Relaxed crystal structures

Sr4V2O9 (P-3c1), relaxed in r2SCAN:
{"group": "P-3c1", "cell": {"a": 5.773, "c": 14.731}, "sites": [["Sr", "4d", "1/3", "2/3", 0.035], ["Sr", "4d", "1/3", "2/3", 0.2995], ["V", "4c", 0, 0, 0.1499], ["O", "6f", 0.243, 0, 0.25], ["O", "12g", 0.0472, 0.2957, 0.9062]]}

Ca4As2O9 (P-3c1), relaxed in r2SCAN:
{"group": "P-3c1", "cell": {"a": 5.483, "c": 14.383}, "sites": [["Ca", "4d", "1/3", "2/3", 0.0277], ["Ca", "4d", "1/3", "2/3", 0.3052], ["As", "4c", 0, 0, 0.1524], ["O", "6f", 0.2497, 0, 0.25], ["O", "12g", 0.0312, 0.3028, 0.9053]]}
